Relaxed surfaces of Bi4As2Se3 (P-3m1)

Miller indices refer to the conventional cell with roughly a = 4.2 Å, c = 17.3 Å. A slab's termination, or an adsorbate's site, needn't be the most stable one. Unless it was free, the lattice is the bulk crystal's, which may come from another functional.

A (0001) slab with H added as an adsorbate (6 As, 12 Bi, 1 H and 9 Se atoms, net moment 0.8 μB), relaxed in r2SCAN+rVV10 with the first 21 atoms held:
28
Lattice="0 7.2289 0 -6.2604 3.6144 0 0 0 28.4426" pbc="T T F"
Se -2.087 1.205 5.983
Se -4.174 4.819 5.983
Se 0 4.819 5.983
Bi 0 0 7.503
Bi -2.087 3.614 7.503
Bi -4.174 7.229 7.503
As -4.174 2.41 9.467
As 0 2.41 9.467
As -2.087 6.024 9.467
Bi -2.087 1.205 11.038
Bi -4.174 4.819 11.038
Bi 0 4.819 11.038
Se 0 0 12.971
Se -2.087 3.614 12.971
Se -4.174 7.229 12.971
Bi -4.174 2.41 14.905
Bi 0 2.41 14.905
Bi -2.087 6.024 14.905
As -2.087 1.205 16.476
As -4.174 4.819 16.476
As 0 4.819 16.476
Bi -4.174 7.128 18.348
Bi -2.038 3.641 18.384
Bi -0.05 7.256 18.383
Se -0.005 2.425 19.918
Se -2.08 6.04 19.917
Se -4.172 2.755 20.222
H -4.175 4.083 20.886

A (0001) slab with H added as an adsorbate (6 As, 12 Bi, 1 H and 9 Se atoms), relaxed in r2SCAN+rVV10 with the first 21 atoms held:
28
Lattice="0 7.2289 0 -6.2604 3.6144 0 0 0 28.4426" pbc="T T F"
Se -2.087 1.205 5.983
Se -4.174 4.819 5.983
Se 0 4.819 5.983
Bi 0 0 7.503
Bi -2.087 3.614 7.503
Bi -4.174 7.229 7.503
As -4.174 2.41 9.467
As 0 2.41 9.467
As -2.087 6.024 9.467
Bi -2.087 1.205 11.038
Bi -4.174 4.819 11.038
Bi 0 4.819 11.038
Se 0 0 12.971
Se -2.087 3.614 12.971
Se -4.174 7.229 12.971
Bi -4.174 2.41 14.905
Bi 0 2.41 14.905
Bi -2.087 6.024 14.905
As -2.087 1.205 16.476
As -4.174 4.819 16.476
As 0 4.819 16.476
H -2.029 1.222 18.02
Bi -6.088 3.521 18.506
Bi -2.079 3.803 18.502
Bi -4.317 7.144 18.491
Se -4.111 2.378 20.024
Se -0.034 2.388 20.015
Se -2.081 6.087 20.022

A (0001) slab with H added as an adsorbate (6 As, 12 Bi, 1 H and 9 Se atoms, net moment 0.6 μB), relaxed in r2SCAN+rVV10 with the first 21 atoms held:
28
Lattice="0 7.2289 0 -6.2604 3.6144 0 0 0 28.4426" pbc="T T F"
Se -2.087 1.205 5.983
Se -4.174 4.819 5.983
Se 0 4.819 5.983
Bi 0 0 7.503
Bi -2.087 3.614 7.503
Bi -4.174 7.229 7.503
As -4.174 2.41 9.467
As 0 2.41 9.467
As -2.087 6.024 9.467
Bi -2.087 1.205 11.038
Bi -4.174 4.819 11.038
Bi 0 4.819 11.038
Se 0 0 12.971
Se -2.087 3.614 12.971
Se -4.174 7.229 12.971
Bi -4.174 2.41 14.905
Bi 0 2.41 14.905
Bi -2.087 6.024 14.905
As -2.087 1.205 16.476
As -4.174 4.819 16.476
As 0 4.819 16.476
Bi -2.085 3.614 18.401
Bi -4.173 7.231 18.401
Bi -6.254 3.619 19.583
Se -3.803 2.195 20.107
Se -0.001 2.839 20.107
Se -2.447 5.816 20.102
H -6.255 3.619 21.384

A (0001) slab (6 As, 12 Bi and 9 Se atoms), relaxed in r2SCAN+rVV10 with the first 21 atoms held:
27
Lattice="0 7.2289 0 -6.2604 3.6144 0 0 0 28.4426" pbc="T T F"
Se -2.087 1.205 5.983
Se -4.174 4.819 5.983
Se 0 4.819 5.983
Bi 0 0 7.503
Bi -2.087 3.614 7.503
Bi -4.174 7.229 7.503
As -4.174 2.41 9.467
As 0 2.41 9.467
As -2.087 6.024 9.467
Bi -2.087 1.205 11.038
Bi -4.174 4.819 11.038
Bi 0 4.819 11.038
Se 0 0 12.971
Se -2.087 3.614 12.971
Se -4.174 7.229 12.971
Bi -4.174 2.41 14.905
Bi 0 2.41 14.905
Bi -2.087 6.024 14.905
As -2.087 1.205 16.476
As -4.174 4.819 16.476
As 0 4.819 16.476
Bi -2.089 3.603 18.448
Bi -4.174 7.225 18.426
Bi -6.259 10.832 18.448
Se -6.256 6.026 19.964
Se -2.091 6.026 19.964
Se -4.174 9.635 19.97
